Relaxed surfaces of BrNb8C3TaP5S (P3m1)

Miller indices refer to the conventional cell with roughly a = 3.3 Å, c = 30.4 Å. A slab's termination, or an adsorbate's site, needn't be the most stable one. Unless it was free, the lattice is the bulk crystal's, which may come from another functional.

A (0001) slab (1 Br, 3 C, 8 Nb, 5 P, 1 S and 1 Ta atoms), relaxed in r2SCAN+D4 with the first 13 atoms held:
19
Lattice="3.3082 0 0 -1.6541 2.865 0 0 0 42.1885" pbc="T T F"
Ta 1.654 0.955 11.728
P 0 1.91 13.435
Nb 1.654 0.955 15.078
P 0 1.91 16.698
Nb 1.654 0.955 18.459
C 0 0 19.597
Nb 0 1.91 20.738
P 1.654 0.955 22.497
Nb 0 1.91 24.12
P 1.654 0.955 25.742
Nb 0 1.91 27.5
C 0 0 28.642
Nb 1.654 0.955 29.796
Br 0 0 7.422
Nb 0 1.91 9.424
C 0 0 10.557
P 0 1.91 31.527
Nb 1.654 0.955 33.174
S 0 1.91 34.744
